Relaxed surfaces of Ba7SrTi8O24 (I4mm)

Miller indices refer to the conventional cell with roughly a = 8.0 Å, c = 16.8 Å. A slab's termination, or an adsorbate's site, needn't be the most stable one. Unless it was free, the lattice is the bulk crystal's, which may come from another functional.

A (301) slab (35 Ba, 120 O, 5 Sr and 40 Ti atoms), relaxed in r2SCAN+rVV10 with the first 76 atoms held:
200
Lattice="7.9177 0 0 -3.9589 24.5783 0 0 0 28.8261" pbc="T T F"
O 1.971 9.23 12.127
O 5.947 9.23 12.127
O 0 21.487 12.13
O 3.959 21.471 12.146
Ti -1.988 21.618 12.152
Ti 1.988 21.618 12.152
O -1.983 23.442 12.445
O 1.983 23.442 12.445
Ba 0 11.272 12.46
Ba 3.959 11.27 12.46
O 0 0.932 12.77
O 3.959 0.921 12.759
Ti 1.992 1.057 12.786
Ti 5.925 1.057 12.786
O -1.971 13.189 12.773
O 1.971 13.189 12.773
O 2.012 2.874 13.062
O 5.906 2.874 13.062
Ba 0 15.264 13.112
Ba 3.959 15.25 13.11
O 0 4.892 13.416
O 3.959 4.881 13.396
Ti 1.988 5.022 13.437
Ti 5.929 5.022 13.437
O -1.997 17.198 13.427
O 1.997 17.198 13.427
O 1.983 6.845 13.74
O 5.935 6.845 13.74
Ba 0 19.252 13.763
Sr 3.959 19.297 13.77
O 0 8.896 14.096
O 3.959 8.909 14.089
Ti 1.966 9.033 14.114
Ti 5.951 9.033 14.114
O -2.006 21.156 14.073
O 2.006 21.156 14.073
O 1.947 10.843 14.429
O 5.971 10.843 14.429
Ba 0 23.245 14.414
Ba 3.959 23.259 14.417
O 1.988 0.612 14.732
O 5.93 0.612 14.732
O 3.959 12.869 14.735
O 0 12.853 14.751
Ti -1.97 13 14.757
Ti 1.97 13 14.757
O -1.976 14.824 15.049
O 1.976 14.824 15.049
Ba 0 2.653 15.065
Ba 3.959 2.654 15.065
O 1.988 4.572 15.378
O 5.93 4.572 15.378
O 0 16.892 15.375
O 3.959 16.882 15.364
Ti -1.992 17.017 15.39
Ti 1.992 17.017 15.39
Ba 0 6.632 15.714
Ba 3.959 6.646 15.717
O -2.012 18.834 15.667
O 2.012 18.834 15.667
O 1.962 8.58 16.032
O 5.956 8.58 16.032
O 3.959 20.842 16.001
O 0 20.852 16.021
Ti -1.988 20.983 16.042
Ti 1.988 20.983 16.042
O -1.983 22.805 16.344
O 1.983 22.805 16.344
Ba 3.959 10.635 16.367
Sr 0 10.68 16.375
O 0 0.292 16.694
O 3.959 0.278 16.7
Ti 1.992 0.415 16.718
Ti 5.925 0.415 16.718
O -1.953 12.538 16.678
O 1.953 12.538 16.678
Ba 0 8.147 7.981
O 0 22.004 7.963
O 3.959 22.006 7.954
O 1.775 10.072 8.291
O 6.142 10.072 8.291
Ti -1.982 22.428 8.276
Ti 1.982 22.428 8.276
Ba 3.959 11.872 8.531
O -1.98 24.135 8.467
O 1.98 24.135 8.467
O 0 1.579 8.834
O 3.959 1.56 8.815
Sr 0 11.924 8.834
O -1.939 13.823 8.902
O 1.939 13.823 8.902
Ti 1.998 1.763 9.001
Ti 5.92 1.763 9.001
O 2.018 3.521 9.191
O 5.9 3.521 9.191
O 0 5.582 9.259
Ba 0 15.827 9.259
Ba 3.959 15.841 9.263
O 3.959 5.5 9.453
Ti 2.018 5.643 9.628
Ti 5.9 5.643 9.628
O -1.99 17.849 9.56
O 1.99 17.849 9.56
O 1.952 7.462 9.683
O 5.966 7.462 9.683
Ba 0 19.762 9.881
Ba 3.959 19.766 9.874
O -1.986 21.859 9.992
O 1.986 21.859 9.992
Ti 2.004 9.71 10.077
O 3.959 9.657 10.115
Ti 5.914 9.71 10.077
O 0 9.53 10.198
O 1.966 11.564 10.488
O 5.952 11.564 10.488
Ba 0 23.938 10.5
Ba 3.959 23.958 10.497
O 2.003 1.264 10.772
O 5.915 1.264 10.772
Ti -1.983 13.601 10.799
O 0 13.57 10.806
Ti 1.983 13.601 10.799
O 3.959 13.562 10.768
Ba 0 3.356 11.116
Sr 3.959 3.406 11.141
O -1.991 15.547 11.098
O 1.991 15.547 11.098
O 1.987 5.224 11.382
O 5.931 5.224 11.382
Ti -1.989 17.585 11.445
Ti 1.989 17.585 11.445
O 0 17.548 11.457
O 3.959 17.561 11.476
O -1.999 19.565 11.724
O 1.999 19.565 11.724
Ba 0 7.396 11.845
Ba 3.959 7.427 11.797
O 1.998 2.205 17.043
O 5.92 2.205 17.043
Ba 0 14.505 17.048
Ba 3.959 14.487 17.092
O 3.959 4.244 17.347
O -1.958 16.544 17.342
O 1.958 16.544 17.342
O 0 4.253 17.392
Ti 1.996 4.354 17.498
Ti 5.921 4.354 17.498
O 1.986 6.233 17.675
O 5.932 6.233 17.675
Ba 3.959 18.579 17.741
Ba 0 18.563 17.754
O 0 8.242 18.004
O 3.959 8.261 18.009
O -1.985 20.501 17.958
O 1.985 20.501 17.958
Ti 1.98 8.365 18.071
Ti 5.938 8.365 18.071
O 1.952 10.209 18.313
O 5.966 10.209 18.313
Ba 0 22.553 18.395
Ba 3.959 22.582 18.413
O 0 12.226 18.62
O -1.963 24.465 18.597
O 1.963 24.465 18.597
O 3.959 12.155 18.656
Ti 2.006 12.333 18.807
Ti 5.911 12.333 18.807
O -1.935 14.207 19.075
O 1.935 14.207 19.075
Sr 3.959 2.095 19.244
Ti -2.015 16.34 19.178
Ti 2.015 16.34 19.178
Ba 0 2.094 19.29
O 2.044 4.044 19.28
O 5.874 4.044 19.28
O 3.959 16.166 19.289
O 0 16.076 19.486
Ba 0 6.045 19.582
Ba 3.959 6.056 19.614
O -1.972 18.077 19.612
O 1.972 18.077 19.612
Ti -1.982 20.306 19.846
Ti 1.982 20.306 19.846
O 1.982 7.941 19.912
O 5.935 7.941 19.912
O 0 20.111 19.918
O 3.959 20.097 19.924
Ba 0 9.939 20.206
Ba 3.959 10.063 20.272
O -1.992 22.013 20.257
O 1.992 22.013 20.257
O -1.851 11.815 20.549
O 1.851 11.815 20.549
Ti -1.951 24.301 20.478
Ti 1.951 24.301 20.478
O 0 24.034 20.561
O 3.959 24.143 20.565
O 2.084 1.403 20.828
O 5.834 1.403 20.828
Ba 0 13.793 20.851

A (301) slab (35 Ba, 120 O, 5 Sr and 40 Ti atoms), relaxed in r2SCAN+rVV10 with the first 76 atoms held:
200
Lattice="7.9177 0 0 -3.9589 24.5783 0 0 0 28.8236" pbc="T T F"
O 2.006 5.196 12.118
O 5.911 5.196 12.118
O 0 17.527 12.133
O 3.959 17.514 12.14
Ti -1.992 17.651 12.158
Ti 1.992 17.651 12.158
Ba 0 7.284 12.459
Ba 3.959 7.298 12.461
O -2.012 19.461 12.473
O 2.012 19.461 12.473
O 1.971 9.23 12.776
O 5.947 9.23 12.776
O 0 21.487 12.78
O 3.959 21.471 12.795
Ti -1.988 21.618 12.801
Ti 1.988 21.618 12.801
Ba 0 11.272 13.11
Ba 3.959 11.27 13.109
O -1.983 23.442 13.094
O 1.983 23.442 13.094
O 0 0.932 13.419
O 3.959 0.921 13.408
Ti 1.992 1.057 13.435
Ti 5.925 1.057 13.435
O -1.971 13.189 13.422
O 1.971 13.189 13.422
O 2.012 2.874 13.711
O 5.906 2.874 13.711
Ba 0 15.264 13.761
Ba 3.959 15.25 13.759
O 3.959 4.881 14.045
O 0 4.892 14.065
Ti 1.988 5.022 14.086
Ti 5.929 5.022 14.086
O -1.997 17.198 14.077
O 1.997 17.198 14.077
O 1.983 6.845 14.389
O 5.935 6.845 14.389
Ba 0 19.252 14.412
Sr 3.959 19.297 14.419
O 0 8.896 14.745
O 3.959 8.909 14.738
O -2.006 21.156 14.723
O 2.006 21.156 14.723
Ti 1.966 9.033 14.763
Ti 5.951 9.033 14.763
O 1.947 10.843 15.078
O 5.971 10.843 15.078
Ba 0 23.245 15.063
Ba 3.959 23.259 15.066
O 1.988 0.612 15.381
O 5.93 0.612 15.381
O 0 12.853 15.4
O 3.959 12.869 15.384
Ti -1.97 13 15.406
Ti 1.97 13 15.406
Ba 0 2.653 15.714
Ba 3.959 2.654 15.714
O -1.976 14.824 15.699
O 1.976 14.824 15.699
O 1.988 4.572 16.027
O 5.93 4.572 16.027
O 0 16.892 16.024
O 3.959 16.882 16.013
Ti -1.992 17.017 16.04
Ti 1.992 17.017 16.04
O -2.012 18.834 16.316
O 2.012 18.834 16.316
Ba 0 6.632 16.364
Ba 3.959 6.646 16.366
O 3.959 20.842 16.65
O 1.962 8.58 16.681
O 5.956 8.58 16.681
O 0 20.852 16.67
Ti -1.988 20.983 16.691
Ti 1.988 20.983 16.691
Ba 3.959 4.121 7.991
O 0 18.007 7.961
O 3.959 18.004 7.956
O 2.144 6.007 8.286
O 5.774 6.007 8.286
Ti -1.98 18.433 8.272
Ti 1.98 18.433 8.272
O -1.978 20.141 8.449
O 1.978 20.141 8.449
Ba 0 7.898 8.562
Ba 3.959 7.991 8.61
O 0 22.139 8.81
O 3.959 22.141 8.8
O 1.92 9.928 8.912
O 5.998 9.928 8.912
Ti -1.981 22.34 8.981
Ti 1.981 22.34 8.981
O 3.959 1.612 9.215
Ba 3.959 11.867 9.24
O -1.979 24.101 9.156
O 1.979 24.101 9.156
O 0 1.554 9.453
Sr 0 11.812 9.474
O -1.937 13.81 9.542
O 1.937 13.81 9.542
Ti 1.967 1.678 9.633
Ti 5.951 1.678 9.633
O 2.038 3.486 9.728
O 5.88 3.486 9.728
Ba 0 15.763 9.863
Ba 3.959 15.779 9.876
O -1.986 17.884 9.995
O 1.986 17.884 9.995
O 0 5.66 10.147
Ti 1.958 5.697 10.081
Ti 5.96 5.697 10.081
O 3.959 5.507 10.212
O 1.992 7.581 10.463
O 5.925 7.581 10.463
Ba 0 19.955 10.494
Ba 3.959 19.957 10.489
O 0 9.581 10.805
Ti 1.968 9.626 10.8
O 3.959 9.602 10.771
Ti 5.949 9.626 10.8
O -1.986 21.836 10.763
O 1.986 21.836 10.763
O 1.964 11.562 11.115
O 5.954 11.562 11.115
Ba 0 23.931 11.121
Ba 3.959 23.94 11.135
O 2.035 1.264 11.383
O 5.883 1.264 11.383
O 3.959 13.549 11.425
Ti -1.974 13.579 11.423
Ti 1.974 13.579 11.423
O 0 13.544 11.453
O -1.983 15.577 11.689
O 1.983 15.577 11.689
Ba 0 3.419 11.785
Sr 3.959 3.511 11.885
Ba 3.959 10.507 17.048
O -1.986 22.785 17.014
O 1.986 22.785 17.014
Sr 0 10.463 17.117
O 3.959 0.281 17.35
O -1.993 12.512 17.331
O 1.993 12.512 17.331
O 0 0.27 17.389
Ti 1.983 0.378 17.495
Ti 5.935 0.378 17.495
O 1.988 2.252 17.655
O 5.93 2.252 17.655
Ba 0 14.584 17.728
Ba 3.959 14.557 17.751
O 0 4.231 18.047
O 3.959 4.243 18
O -1.986 16.521 17.954
O 1.986 16.521 17.954
Ti 1.973 4.341 18.089
Ti 5.945 4.341 18.089
O 1.964 6.193 18.359
O 5.953 6.193 18.359
Ba 0 18.57 18.391
Ba 3.959 18.565 18.394
O 0 8.196 18.643
O 3.959 8.257 18.645
O -1.988 20.472 18.597
O 1.988 20.472 18.597
Ti 1.939 8.353 18.812
Ti 5.979 8.353 18.812
O 1.997 10.218 19.061
O 5.921 10.218 19.061
O 0 12.133 19.223
Ti -1.933 12.324 19.158
Ti 1.933 12.324 19.158
O 2.031 0.124 19.289
O 5.887 0.124 19.289
Ba 0 22.67 19.312
Ba 3.959 22.653 19.303
Sr 3.959 2.085 19.368
O 3.959 12.062 19.467
Ba 0 2.045 19.64
O -1.973 14.067 19.594
O 1.973 14.067 19.594
Ti -1.979 16.297 19.837
Ti 1.979 16.297 19.837
O 2.035 3.872 19.907
O 5.883 3.872 19.907
O 0 16.098 19.908
O 3.959 16.093 19.915
Ba 3.959 5.926 20.213
Ba 0 6.084 20.278
O -1.978 18 20.267
O 1.978 18 20.267
O 0 20.046 20.548
Ti -1.98 20.242 20.487
Ti 1.98 20.242 20.487
O 2.094 7.833 20.555
O 5.824 7.833 20.555
O 3.959 20.039 20.553
Ba 3.959 9.8 20.849
O -1.987 21.904 20.924
O 1.987 21.904 20.924
